Relaxed point defects in SnSr2O4 (P42/ncm)

Each is one defect in a periodic cell, named by the atoms that it adds and removes. Nearby atoms may have rearranged, and its site needn't be the most stable one. Unless it was free, the lattice is the bulk crystal's, which may come from another functional.

Sr in place of one O atom (O63Sn16Sr33, charge +1, atomic moments summing to 0.9 μB), loosely relaxed in r2SCAN:
112
Lattice="11.5454 0 0 0 11.5454 0 0 0 12.5017" pbc="T T T"
O 10.1 1.442 0.012
O 7.397 4.53 0.029
O 1.263 9.905 0.029
Sn 8.711 2.93 0.085
Sn 0.041 5.719 0.054
Sn 5.819 5.852 0.08
O 4.329 7.216 0.112
O 10.101 7.214 0.084
Sn 2.84 8.58 0.08
Sn 8.618 8.712 0.053
Sn 11.493 11.501 0.085
O 4.489 4.321 0.21
O 4.17 10.111 0.21
O 10.211 4.262 0.41
O 9.995 10.168 0.411
Sr 8.418 0.102 1.82
Sr 0.242 2.783 1.821
Sr 2.862 5.742 1.844
Sr 5.796 8.689 1.845
Sr 2.87 0.07 1.918
Sr 5.789 2.816 1.917
Sr 8.609 5.882 1.867
Sr 0.05 8.548 1.866
O 0.314 0.189 2.082
O 5.818 0.219 2.077
O 2.844 2.668 2.077
O 8.346 2.699 2.083
O 0.275 5.934 2.072
O 5.992 5.958 2.11
O 2.667 8.478 2.11
O 8.382 8.498 2.071
O 11.356 3.022 4.185
O 3.157 5.516 4.217
O 8.865 5.55 4.208
O 5.503 8.914 4.216
O 11.339 8.882 4.207
O 8.848 11.408 4.184
O 3.151 0.015 4.344
O 5.508 2.871 4.344
Sr 2.955 2.896 4.438
Sr 8.716 2.934 4.418
Sr 5.711 5.638 4.445
Sr 11.459 5.701 4.405
Sr 8.747 8.732 4.404
Sr 2.95 8.793 4.444
Sr 5.704 11.535 4.438
Sr 11.487 11.498 4.419
O 7.179 7.168 5.902
O 1.484 7.266 5.901
O 7.189 1.369 6.101
O 1.474 1.52 6.103
O 10.104 1.442 6.227
Sn 11.497 2.901 6.208
O 7.2 4.308 6.224
O 1.337 4.422 6.165
Sn 2.878 5.8 6.204
Sn 8.646 5.769 6.225
O 10.104 7.214 6.224
Sn 5.781 8.631 6.204
Sn 0.014 8.662 6.225
O 7.322 10.011 6.165
O 1.457 10.125 6.223
Sn 8.708 11.529 6.208
O 4.331 7.214 6.336
Sn 2.884 0.029 6.383
Sn 5.776 2.857 6.382
O 10.058 4.319 6.495
O 10.144 10.11 6.497
O 4.314 4.321 6.579
O 4.343 10.107 6.578
O 4.332 1.441 6.805
Sr 2.475 3.235 7.976
Sr 6.182 11.195 7.975
Sr 11.505 0.058 8.118
Sr 8.698 2.828 8.119
Sr 11.508 5.84 8.096
Sr 5.887 5.876 8.079
Sr 2.773 8.555 8.08
Sr 8.696 8.591 8.095
O 2.582 5.892 8.249
O 6.077 8.54 8.249
O 8.619 0.1 8.289
O 0.039 2.786 8.29
O 8.5 5.996 8.271
O 0.162 8.436 8.27
O 2.531 0.066 8.42
O 6.129 2.821 8.419
Sr 4.331 1.444 9.343
O 3.051 3.237 10.269
O 5.608 11.195 10.269
O 8.833 3.194 10.516
O 11.321 5.598 10.511
O 5.672 5.761 10.484
O 2.984 8.673 10.485
O 8.884 8.83 10.51
O 11.371 11.236 10.516
Sr 11.497 2.967 10.729
Sr 2.988 5.732 10.686
Sr 8.754 5.849 10.699
Sr 11.452 8.582 10.699
Sr 5.671 8.701 10.685
Sr 8.708 11.463 10.729
Sr 6.153 3.344 10.764
Sr 2.508 11.09 10.765
O 1.422 1.337 12.211
O 7.234 1.551 12.211
O 1.481 7.11 12.266
O 7.177 7.323 12.265
Sn 5.601 0.144 12.403
Sn 3.058 2.743 12.403
O 1.536 4.241 12.494
O 7.124 10.192 12.492

Sr in place of one Sn atom (O64Sn15Sr33, charge -2), loosely relaxed in r2SCAN:
112
Lattice="11.5454 0 0 0 11.5454 0 0 0 12.5017" pbc="T T T"
O 7.178 4.351 0.003
Sn 0.001 5.772 -0.001
Sn 2.951 8.594 -0.001
O 1.576 9.959 0
Sn 5.773 11.544 -0.001
O 10.1 7.197 0.06
Sn 8.615 8.613 0.115
O 7.188 10.087 0.06
O 4.343 4.355 0.256
O 10.078 4.373 0.298
O 4.363 10.087 0.299
O 9.963 9.97 0.597
Sr 2.822 0.119 1.832
Sr 8.56 0.153 1.81
Sr 0.119 2.822 1.832
Sr 5.77 2.846 1.831
Sr 2.844 5.769 1.832
Sr 0.152 8.56 1.807
Sr 8.552 5.779 1.862
Sr 5.778 8.554 1.862
O 5.949 0.257 2.047
O 2.765 2.762 1.974
O 0.258 5.946 2.047
O 8.347 2.792 2.068
O 5.911 5.913 2.056
O 2.798 8.342 2.068
O 8.268 8.267 2.13
O 0.468 0.468 2.321
O 5.515 3.101 4.226
O 11.337 3.156 4.234
O 3.104 5.513 4.226
O 8.886 5.53 4.227
O 11.349 8.848 4.201
O 5.533 8.884 4.227
O 3.157 11.336 4.233
O 8.849 11.347 4.202
Sr 2.928 2.928 4.389
Sr 8.73 2.959 4.414
Sr 5.693 5.689 4.421
Sr 11.484 5.715 4.405
Sr 2.962 8.73 4.413
Sr 8.731 8.73 4.402
Sr 5.717 11.48 4.405
Sr 11.479 11.477 4.463
O 1.457 1.455 5.947
O 7.212 1.452 5.906
O 1.455 7.21 5.906
O 7.215 7.213 5.9
Sn 8.65 0.003 6.238
O 10.084 1.461 6.249
Sn 5.767 2.886 6.249
Sn 2.888 5.764 6.249
Sn 8.659 5.778 6.247
O 4.339 7.206 6.248
O 10.105 7.212 6.223
Sn 0.006 8.648 6.238
Sn 5.78 8.657 6.247
O 1.463 10.082 6.249
O 7.214 10.103 6.225
O 4.333 1.44 6.272
Sn 11.542 2.895 6.26
O 1.442 4.331 6.274
O 7.208 4.336 6.25
Sn 2.897 11.539 6.259
O 4.332 4.33 6.598
O 10.092 4.333 6.592
O 4.335 10.09 6.592
O 10.09 10.088 6.551
Sr 0.07 0.067 8.035
Sr 5.83 0.06 8.093
Sr 2.813 2.813 8.096
Sr 8.584 2.814 8.085
Sr 0.065 5.828 8.093
Sr 5.856 5.852 8.077
Sr 2.815 8.585 8.085
Sr 8.617 8.616 8.108
O 2.7 0.197 8.296
O 8.389 0.207 8.264
O 0.197 2.696 8.297
O 6.012 2.657 8.269
O 2.663 6.013 8.269
O 8.445 6.031 8.27
O 0.208 8.386 8.264
O 6.03 8.44 8.27
O 11.073 11.07 10.173
O 8.748 3.202 10.431
O 3.28 3.277 10.368
O 5.635 5.632 10.443
O 3.202 8.75 10.431
O 11.287 5.597 10.452
O 8.781 8.779 10.523
O 5.597 11.288 10.453
Sr 5.771 2.99 10.636
Sr 2.993 5.764 10.635
Sr 11.395 2.984 10.688
Sr 8.701 5.775 10.664
Sr 5.779 8.699 10.665
Sr 11.429 8.718 10.666
Sr 2.986 11.389 10.687
Sr 8.721 11.424 10.665
O 1.583 1.574 11.899
O 7.183 1.455 12.2
O 1.469 7.17 12.2
O 7.202 7.188 12.243
O 4.358 1.455 12.436
Sn 2.931 2.93 12.382
O 1.445 4.346 12.436
O 9.972 1.585 12.497
Sn 8.595 2.949 12.5
Sn 5.773 5.771 12.5
O 4.367 7.192 12.496
Sr 0.001 11.544 12.496

Sr in place of one Sn atom (O64Sn15Sr33, charge -1, atomic moments summing to 0.8 μB), loosely relaxed in r2SCAN:
112
Lattice="11.5454 0 0 0 11.5454 0 0 0 12.5017" pbc="T T T"
O 7.179 4.35 0.002
O 10.113 7.208 0.063
Sn 8.623 8.62 0.121
O 7.197 10.098 0.064
O 4.338 4.348 0.265
O 10.071 4.38 0.287
O 4.37 10.081 0.287
O 9.973 9.981 0.622
Sr 2.908 0.102 1.807
Sr 8.525 0.146 1.816
Sr 0.101 2.908 1.808
Sr 5.776 2.852 1.832
Sr 2.851 5.776 1.832
Sr 0.145 8.525 1.813
Sr 8.546 5.785 1.864
Sr 5.785 8.549 1.865
O 5.92 0.254 2.048
O 2.731 2.728 1.965
O 0.256 5.918 2.048
O 8.36 2.787 2.066
O 5.913 5.914 2.053
O 8.272 8.27 2.128
O 2.791 8.355 2.066
O 0.454 0.452 2.266
O 5.521 3.095 4.227
O 11.349 3.118 4.219
O 3.098 5.519 4.226
O 8.892 5.53 4.228
O 5.533 8.89 4.228
O 11.358 8.863 4.201
O 3.118 11.349 4.218
O 8.866 11.355 4.202
Sr 2.931 2.931 4.386
Sr 8.724 2.962 4.417
Sr 5.693 5.691 4.421
Sr 11.485 5.705 4.412
Sr 2.965 8.724 4.416
Sr 8.729 8.727 4.397
Sr 5.706 11.483 4.413
Sr 11.463 11.461 4.48
O 7.214 1.448 5.919
O 1.451 7.212 5.918
O 7.216 7.215 5.903
O 1.439 1.437 5.954
Sn 8.65 0.003 6.241
O 10.096 1.449 6.249
O 7.21 4.335 6.25
Sn 8.658 5.78 6.246
O 4.337 7.208 6.248
O 10.105 7.219 6.227
Sn 0.006 8.648 6.241
Sn 5.781 8.657 6.246
O 1.451 10.094 6.249
O 7.221 10.103 6.228
O 4.326 1.441 6.268
Sn 5.766 2.886 6.252
Sn 11.541 2.895 6.257
O 1.442 4.324 6.269
Sn 2.889 5.763 6.251
Sn 2.897 11.539 6.257
O 10.108 10.105 6.544
O 4.331 4.328 6.595
O 10.096 4.331 6.58
O 4.333 10.095 6.579
Sr 0.083 0.081 8.017
Sr 5.84 0.058 8.084
Sr 2.817 2.817 8.101
Sr 8.582 2.819 8.082
Sr 0.064 5.837 8.085
Sr 5.855 5.851 8.076
Sr 2.822 8.581 8.081
Sr 8.615 8.613 8.112
O 2.681 0.189 8.296
O 8.428 0.194 8.28
O 0.188 2.679 8.297
O 6.013 2.651 8.269
O 2.656 6.013 8.269
O 8.45 6.025 8.271
O 0.197 8.424 8.279
O 6.026 8.447 8.27
O 11.091 11.091 10.231
O 8.756 3.187 10.432
O 3.276 3.274 10.369
O 5.633 5.63 10.445
O 11.289 5.626 10.45
O 3.188 8.756 10.432
O 5.627 11.29 10.45
O 8.815 8.814 10.532
Sr 5.763 2.995 10.633
Sr 2.999 5.757 10.633
Sr 11.403 3.018 10.684
Sr 8.693 5.767 10.665
Sr 11.447 8.635 10.691
Sr 5.772 8.692 10.665
Sr 3.022 11.397 10.682
Sr 8.637 11.44 10.691
O 1.574 1.562 11.875
O 7.177 1.462 12.211
O 1.476 7.163 12.211
O 7.208 7.195 12.233
O 4.349 1.445 12.433
Sn 2.924 2.923 12.377
O 1.433 4.335 12.434
O 9.977 1.582 12.499
Sn 8.595 2.949 12.5
Sn 0.001 5.772 12.5
Sn 5.773 5.772 12.5
O 4.366 7.193 12.496
Sn 2.95 8.594 12.5
O 1.57 9.962 12.5
Sr 0.001 11.544 12.499
Sn 5.773 11.544 12.5

Sn in place of one O atom (O63Sn17Sr32, charge +2), loosely relaxed in r2SCAN:
112
Lattice="11.5454 0 0 0 11.5454 0 0 0 12.5017" pbc="T T T"
Sn 5.826 0.005 0.031
Sn 11.535 5.83 0.044
Sn 8.725 8.741 0.038
O 10.271 10.182 0.037
Sn 8.601 2.93 0.069
O 10.113 7.272 0.09
Sn 2.925 8.606 0.054
O 7.386 10.258 0.121
O 7.239 4.409 0.171
Sn 5.779 5.792 0.161
O 4.252 7.1 0.221
O 4.508 9.946 0.193
O 10.06 4.392 0.29
O 4.383 4.261 0.453
Sr 8.785 0.052 1.821
Sr 0.05 8.704 1.816
Sr 5.873 2.792 1.909
Sr 0.003 2.881 1.875
Sr 2.781 5.803 1.887
Sr 8.629 5.911 1.891
Sr 5.916 8.627 1.893
Sr 2.934 11.519 1.859
O 5.786 0.22 2.048
O 2.585 2.578 1.968
O 0.075 0.11 2.072
O 8.53 2.647 2.09
O 0.221 5.914 2.061
O 2.641 8.618 2.071
O 8.619 8.627 2.072
O 6.028 6.022 2.172
O 2.993 5.489 4.231
O 11.334 8.745 4.178
O 8.756 11.378 4.187
O 5.476 2.951 4.256
O 11.406 3.108 4.269
O 8.936 5.527 4.257
O 5.529 8.932 4.251
O 3.134 11.436 4.275
Sr 2.87 2.843 4.401
Sr 8.758 2.926 4.449
Sr 11.492 5.692 4.424
Sr 8.704 8.71 4.437
Sr 2.936 8.757 4.432
Sr 11.456 11.448 4.404
Sr 5.701 11.505 4.418
Sr 5.682 5.677 4.478
O 1.357 1.352 6
O 1.411 7.157 6.023
O 7.189 7.187 5.956
O 7.15 1.411 6.054
O 1.408 10.062 6.138
O 10.076 1.411 6.192
O 7.266 4.25 6.203
Sn 2.876 5.76 6.241
O 4.25 7.271 6.218
Sn 11.521 8.595 6.186
Sn 8.6 11.53 6.197
Sn 0.007 2.84 6.307
Sn 5.75 2.877 6.269
Sn 8.659 5.733 6.273
O 10.109 7.15 6.314
Sn 5.737 8.664 6.267
O 9.971 9.973 6.34
O 7.16 10.109 6.293
Sn 2.842 11.54 6.308
O 1.499 4.228 6.422
O 4.211 1.504 6.511
O 4.445 4.451 6.498
O 10.142 4.283 6.695
O 4.295 10.14 6.688
Sr 11.279 11.272 7.818
Sr 5.939 0.066 8.08
Sr 8.545 2.818 8.093
Sr 0.055 5.916 8.091
Sr 5.859 5.867 8.121
Sr 2.793 8.548 8.07
Sr 8.564 8.564 8.066
Sr 3.135 3.203 8.152
O 0.134 8.564 8.248
O 8.562 0.131 8.253
O 5.937 2.79 8.321
O 2.748 5.912 8.301
O 8.406 5.956 8.3
O 5.975 8.413 8.288
O 0.11 2.441 8.405
O 2.385 11.5 8.382
Sn 1.342 1.275 9.702
O 11.377 11.426 10.199
O 8.651 3.227 10.496
O 3.322 3.363 10.525
O 11.251 5.741 10.485
O 3.24 8.579 10.476
O 8.758 8.771 10.482
O 5.819 11.248 10.471
O 5.692 5.719 10.588
Sr 5.823 3.089 10.711
Sr 11.086 3.337 10.73
Sr 3.016 5.853 10.71
Sr 8.593 5.869 10.719
Sr 5.874 8.59 10.688
Sr 11.477 8.743 10.686
Sr 3.411 11.017 10.658
Sr 8.719 11.495 10.687
O 7.097 1.567 12.285
O 1.428 7.239 12.255
O 1.611 10.149 12.313
O 4.146 1.245 12.36
O 10.033 1.504 12.373
O 1.36 4.264 12.438
O 7.206 7.314 12.425
Sn 0.193 0.2 12.477
Sn 2.911 2.893 12.466

Sn in place of one O atom (O63Sn17Sr32, charge +4), loosely relaxed in r2SCAN:
112
Lattice="11.5454 0 0 0 11.5454 0 0 0 12.5017" pbc="T T T"
Sn 8.621 2.903 0.045
Sn 11.527 5.811 0.045
Sn 2.9 8.62 0.046
Sn 5.811 11.53 0.047
O 7.183 4.329 0.149
Sn 5.761 5.767 0.102
O 10.099 7.246 0.147
Sn 8.662 8.668 0.1
O 10.017 4.414 0.238
O 4.258 7.119 0.17
O 4.467 9.964 0.214
O 7.311 10.17 0.167
O 4.335 4.268 0.289
O 10.162 10.095 0.28
Sr 8.588 0.061 1.875
O 0.327 0.336 1.877
O 2.543 2.553 1.876
Sr 5.883 2.834 1.88
Sr 11.509 2.92 1.855
Sr 2.82 5.843 1.876
Sr 8.58 5.851 1.91
Sr 0.047 8.548 1.88
Sr 5.858 8.573 1.912
Sr 2.929 11.499 1.851
O 5.833 0.259 2.058
O 8.583 2.633 2.059
O 0.25 5.852 2.06
O 5.936 5.928 2.129
O 8.506 8.499 2.128
O 2.623 8.604 2.057
O 5.516 2.978 4.213
O 2.976 5.511 4.21
O 11.449 8.91 4.213
O 8.916 11.452 4.21
Sr 2.885 2.875 4.344
O 11.398 3.034 4.274
O 8.968 5.465 4.266
O 5.463 8.969 4.262
O 3.032 11.401 4.278
Sr 0.007 11.542 4.345
Sr 8.78 2.904 4.448
Sr 11.526 5.65 4.448
Sr 2.901 8.779 4.442
Sr 5.652 11.529 4.442
Sr 5.689 5.688 4.471
Sr 8.741 8.74 4.47
O 7.213 7.215 5.925
O 1.439 1.438 6.024
O 7.213 1.441 6.027
O 1.441 7.213 6.026
Sn 5.78 2.889 6.223
O 7.265 4.283 6.228
Sn 2.888 5.779 6.22
O 10.144 7.167 6.233
O 4.282 7.265 6.225
Sn 11.541 8.649 6.223
O 7.167 10.145 6.228
Sn 8.651 11.541 6.22
Sn 2.855 0.03 6.326
Sn 0.03 2.854 6.323
Sn 8.681 5.749 6.268
Sn 5.746 8.684 6.262
O 10.139 1.423 6.355
O 4.286 1.467 6.357
O 1.464 4.287 6.358
O 4.424 4.424 6.436
O 10.007 10.007 6.434
O 1.421 10.14 6.353
O 10.165 4.267 6.765
O 4.266 10.166 6.766
Sr 3.09 3.093 7.972
Sr 11.338 11.34 7.966
Sr 5.947 0.078 8.062
Sr 8.486 2.809 8.064
Sr 0.076 5.944 8.063
Sr 5.852 5.858 8.083
Sr 2.807 8.484 8.063
Sr 8.571 8.576 8.081
O 8.526 0.124 8.278
O 5.905 2.76 8.281
O 2.76 5.904 8.279
O 8.432 5.994 8.29
O 5.991 8.437 8.282
O 0.126 8.526 8.28
O 2.481 0.398 8.548
O 0.404 2.478 8.548
Sn 1.442 1.435 9.986
O 3.085 3.077 10.383
O 11.354 11.347 10.378
O 8.596 3.181 10.483
O 5.654 5.667 10.538
O 11.25 5.836 10.482
O 3.184 8.578 10.484
O 8.762 8.773 10.536
O 5.853 11.246 10.483
Sr 10.991 3.442 10.619
Sr 3.454 10.979 10.611
Sr 5.833 3.016 10.67
Sr 2.994 5.838 10.671
Sr 8.559 5.871 10.705
Sr 5.864 8.566 10.688
Sr 11.413 8.598 10.669
Sr 8.593 11.436 10.67
O 4.161 1.269 12.329
O 7.189 1.471 12.287
O 10.221 1.56 12.334
O 1.327 4.214 12.338
O 1.412 7.245 12.287
O 1.618 10.273 12.325
Sn 2.92 2.908 12.433
O 7.186 7.243 12.391
Sn 11.523 11.51 12.432

Sn in place of one O atom (O63Sn17Sr32, charge +6), loosely relaxed in r2SCAN:
112
Lattice="11.5454 0 0 0 11.5454 0 0 0 12.5017" pbc="T T T"
O 9.963 1.33 0.008
Sn 2.822 2.933 0.013
O 10.253 4.194 0.146
Sn 0.035 5.756 0.069
O 4.184 6.958 0.081
Sn 2.901 8.625 0.08
Sn 8.66 8.688 0.129
O 1.6 10.213 0.139
Sn 5.828 11.403 0.121
Sn 0.015 11.53 0.087
O 4.573 9.843 0.221
O 10.055 7.142 0.284
O 10.238 9.99 0.329
Sr 2.825 0.014 1.949
Sr 8.866 0.016 1.91
O 5.443 0.459 1.95
O 8.376 2.776 1.916
Sr 11.484 2.836 1.886
Sr 5.827 2.954 1.943
O 5.874 5.586 1.904
Sr 8.569 5.724 1.876
Sr 2.789 5.855 1.934
Sr 5.746 8.33 1.89
Sr 0.094 8.551 1.881
O 3.089 2.733 1.957
O 0.065 0.248 2.103
O 0.25 5.681 2.083
O 2.811 8.469 2.099
O 8.315 8.533 2.105
O 11.252 3.038 4.222
O 3.166 5.437 4.233
O 5.622 8.801 4.198
O 11.239 8.83 4.18
O 3.116 11.482 4.235
O 8.6 11.522 4.232
O 5.798 3.092 4.343
O 8.481 5.408 4.341
Sr 8.644 2.835 4.412
Sr 3 2.905 4.45
Sr 5.73 5.684 4.412
Sr 5.728 11.474 4.415
Sr 11.339 5.631 4.471
Sr 8.629 8.671 4.466
Sr 2.932 8.752 4.462
Sr 11.462 11.445 4.477
O 1.35 7.15 5.872
O 1.474 1.476 5.98
Sn 2.859 -0.001 6.245
O 10.14 1.31 6.235
Sn 11.52 2.845 6.233
Sn 2.807 5.749 6.202
O 7.068 7.117 6.151
O 10.01 7.143 6.196
O 4.196 7.288 6.191
Sn 11.481 8.601 6.189
Sn 5.719 8.673 6.221
O 1.404 10.076 6.164
O 7.167 10.08 6.242
O 7.193 1.458 6.327
Sn 5.764 2.892 6.347
O 1.387 4.301 6.28
Sn 8.616 11.479 6.262
O 4.353 1.46 6.432
Sn 8.556 5.704 6.391
O 10.035 10.036 6.427
O 4.314 10.14 6.438
O 10.012 4.248 6.54
O 4.295 4.277 6.624
O 7.12 4.258 6.976
Sr 8.931 2.474 8.018
Sr 5.403 6.128 7.969
Sr 2.743 8.671 8.019
Sr 0.023 11.46 8.039
Sr 2.73 2.744 8.062
Sr 11.538 5.857 8.054
Sr 8.586 8.641 8.094
Sr 5.788 11.453 8.084
O 2.697 6.01 8.236
O 0.134 8.502 8.248
O 2.61 0.048 8.264
O 0.103 2.617 8.294
O 5.809 8.641 8.295
O 8.542 11.515 8.323
O 8.609 6.048 8.433
O 5.782 2.518 8.885
Sr 7.192 4.345 9.542
O 8.922 2.817 10.397
O 5.501 5.904 10.37
O 11.47 5.769 10.514
O 2.98 8.71 10.517
O 11.5 11.343 10.534
O 3.227 2.333 10.582
Sr 2.78 6.055 10.605
O 8.916 8.752 10.581
Sr 2.61 11.342 10.586
O 5.134 0.167 10.715
Sn 5.25 2.226 10.741
Sr 11.416 2.911 10.673
Sr 5.614 8.536 10.664
Sr 11.543 8.706 10.689
Sr 8.924 11.441 10.662
Sr 9.046 6.221 10.778
O 6.758 1.728 12.082
O 7.5 4.606 12.102
O 4.748 3.712 12.183
O 1.711 4.515 12.308
O 7.083 7.361 12.333
O 1.372 1.551 12.417
Sn 8.63 2.913 12.406
Sn 5.8 5.711 12.372
O 1.331 7.331 12.406
O 7.501 10.419 12.494

Sn in place of one O atom (O63Sn17Sr32, charge -2), loosely relaxed in r2SCAN:
112
Lattice="11.5454 0 0 0 11.5454 0 0 0 12.5017" pbc="T T T"
O 7.385 4.506 0.003
O 1.411 10.06 0.044
O 9.974 1.327 0.133
Sn 8.718 2.914 0.076
Sn 0.019 5.76 0.083
Sn 5.783 5.796 0.072
O 4.266 7.139 0.13
O 10.041 7.146 0.069
Sn 2.889 8.626 0.085
Sn 8.638 8.66 0.097
Sn 11.477 11.521 0.086
O 10.228 4.239 0.343
O 1.493 4.384 0.317
O 4.374 4.378 0.306
O 7.3 10.169 0.341
O 4.428 9.894 0.379
O 10.123 10.025 0.377
Sr 2.904 0.065 1.757
Sr 0.189 2.775 1.848
Sr 5.778 2.812 1.782
Sr 8.491 0.146 1.864
Sr 2.838 5.803 1.865
Sr 8.664 5.813 1.898
Sr 0.039 8.562 1.888
Sr 5.89 8.573 1.88
O 5.813 0.318 2.015
O 2.844 2.57 1.994
O 0.239 0.131 2.11
O 8.423 2.812 2.113
O 0.124 6.036 2.109
O 6.025 5.964 2.111
O 8.493 8.345 2.115
O 2.615 8.428 2.115
O 5.507 3.048 4.21
O 11.395 3.232 4.197
O 3.027 5.463 4.237
O 5.634 8.95 4.238
O 8.772 11.205 4.201
O 3.175 11.373 4.18
O 8.955 5.719 4.276
O 11.243 8.691 4.265
Sr 2.981 2.892 4.373
Sr 8.76 3.048 4.43
Sr 5.709 5.675 4.437
Sr 11.499 5.768 4.445
Sr 2.97 8.735 4.424
Sr 8.712 8.656 4.441
Sr 11.43 11.387 4.412
Sr 5.694 11.522 4.385
O 1.425 1.442 5.796
O 7.234 1.448 5.859
O 10.101 1.432 6.022
O 1.448 7.187 6.007
O 7.224 7.247 5.993
O 1.422 10.061 6.003
O 7.231 4.365 6.058
O 4.333 7.203 6.086
Sn 8.633 0.001 6.205
Sn 0.017 2.876 6.194
Sn 5.802 2.883 6.235
Sn 2.848 11.539 6.195
Sn 2.907 5.733 6.255
Sn 8.667 5.793 6.303
Sn 11.542 8.64 6.297
Sn 5.753 8.68 6.253
O 4.333 1.431 6.38
O 1.464 4.298 6.434
O 7.179 10.134 6.443
O 10.132 4.352 6.543
O 10.112 7.212 6.536
O 10.059 10.065 6.527
O 4.352 4.31 6.585
O 4.291 10.099 6.574
Sr 2.877 8.547 8.032
Sr 11.364 0.049 8.053
O 2.345 0.094 8.128
Sr 8.78 2.845 8.064
Sr 0.163 5.812 8.127
Sr 5.795 5.832 8.06
Sr 8.484 8.621 8.14
Sr 5.897 0.121 8.184
O 8.651 0.306 8.241
O 0.009 2.565 8.224
Sr 2.753 2.741 8.172
O 6.269 2.813 8.194
O 8.352 5.893 8.326
O 2.809 6.084 8.264
O 5.841 8.327 8.258
O 0.319 8.582 8.333
O 2.262 3.611 10.313
O 6.398 10.804 10.331
Sr 2.13 10.908 10.328
O 8.895 3.151 10.49
Sr 6.368 3.359 10.487
O 5.629 5.742 10.484
O 11.31 5.709 10.518
O 3.053 8.65 10.488
O 8.882 8.708 10.531
O 11.253 11.248 10.507
Sr 11.491 3.008 10.655
Sr 2.957 5.849 10.679
Sr 8.752 5.852 10.71
Sr 5.656 8.58 10.656
Sr 11.373 8.564 10.73
Sr 8.677 11.463 10.704
Sn 4.245 1.325 10.755
O 1.162 1.541 12.292
O 7.262 1.556 12.285
Sn 2.85 2.913 12.33
O 1.396 7.239 12.29
O 7.137 7.312 12.29
Sn 5.788 11.482 12.377

Sn in place of one O atom (O63Sn17Sr32, charge +3, atomic moments summing to 0.7 μB), loosely relaxed in r2SCAN:
112
Lattice="11.5454 0 0 0 11.5454 0 0 0 12.5017" pbc="T T T"
Sn 5.823 -0.001 0.041
Sn 11.535 5.825 0.046
Sn 2.916 8.621 0.045
Sn 8.616 2.923 0.054
Sn 5.772 5.784 0.149
O 10.103 7.258 0.103
Sn 8.695 8.705 0.062
O 10.226 10.132 0.117
O 7.353 10.214 0.149
O 7.21 4.368 0.173
O 4.258 7.117 0.205
O 4.493 9.961 0.201
O 10.045 4.406 0.266
O 4.363 4.277 0.436
Sr 8.684 0.06 1.843
Sr 0.039 8.616 1.846
O 2.545 2.538 1.908
Sr 5.892 2.811 1.902
Sr 11.528 2.88 1.862
Sr 2.795 5.839 1.888
Sr 8.611 5.887 1.903
Sr 5.893 8.607 1.903
Sr 2.918 11.51 1.852
O 0.177 0.201 2.005
O 5.827 0.244 2.054
O 8.571 2.636 2.072
O 0.231 5.912 2.062
O 2.626 8.625 2.059
O 8.589 8.572 2.094
O 6.004 6.001 2.164
O 5.486 2.968 4.237
O 2.978 5.481 4.225
O 11.391 8.814 4.192
O 8.819 11.406 4.193
O 11.408 3.086 4.271
O 8.954 5.501 4.263
O 5.501 8.957 4.256
O 3.092 11.417 4.275
Sr 2.867 2.848 4.367
Sr 8.773 2.917 4.45
Sr 11.507 5.666 4.435
Sr 2.915 8.773 4.437
Sr 5.671 11.518 4.429
Sr 11.488 11.474 4.38
Sr 5.68 5.679 4.479
Sr 8.717 8.717 4.453
O 7.191 7.192 5.943
O 1.374 1.371 5.996
O 7.168 1.415 6.039
O 1.412 7.166 6.026
Sn 5.76 2.883 6.249
O 7.272 4.254 6.208
Sn 2.881 5.761 6.235
O 4.251 7.274 6.202
Sn 11.53 8.614 6.201
O 1.422 10.087 6.237
Sn 8.618 11.534 6.202
Sn 2.846 0.014 6.317
O 10.094 1.423 6.254
Sn 0.019 2.843 6.316
Sn 8.666 5.738 6.272
O 10.112 7.165 6.284
Sn 5.736 8.671 6.265
O 7.169 10.115 6.275
O 4.237 1.496 6.437
O 1.492 4.24 6.413
O 9.993 9.993 6.364
O 4.437 4.439 6.492
O 10.157 4.278 6.729
O 4.283 10.157 6.729
Sr 11.298 11.298 7.866
Sr 5.946 0.075 8.066
Sr 8.518 2.814 8.079
Sr 3.106 3.129 8.094
Sr 0.067 5.933 8.073
Sr 5.852 5.86 8.112
Sr 2.803 8.513 8.066
Sr 8.562 8.567 8.066
O 8.555 0.126 8.261
O 5.931 2.768 8.304
O 2.755 5.922 8.293
O 8.41 5.968 8.296
O 5.969 8.413 8.285
O 0.126 8.553 8.261
O 2.426 0.179 8.446
O 0.235 2.437 8.462
Sn 1.336 1.302 9.844
O 11.368 11.385 10.281
O 8.632 3.219 10.489
O 3.281 3.302 10.481
O 11.259 5.803 10.481
O 3.223 8.588 10.478
O 8.749 8.772 10.501
O 5.857 11.249 10.476
O 5.68 5.697 10.58
Sr 3.456 11.012 10.625
Sr 5.832 3.06 10.694
Sr 11.052 3.411 10.67
Sr 3.013 5.848 10.691
Sr 8.573 5.872 10.714
Sr 5.87 8.573 10.689
Sr 11.438 8.66 10.672
Sr 8.643 11.464 10.674
O 4.161 1.26 12.342
O 7.157 1.516 12.284
O 10.127 1.53 12.339
O 1.419 7.253 12.271
O 1.624 10.223 12.301
Sn 2.934 2.918 12.448
O 1.342 4.242 12.398
O 7.199 7.282 12.413
Sn 0.074 0.066 12.457
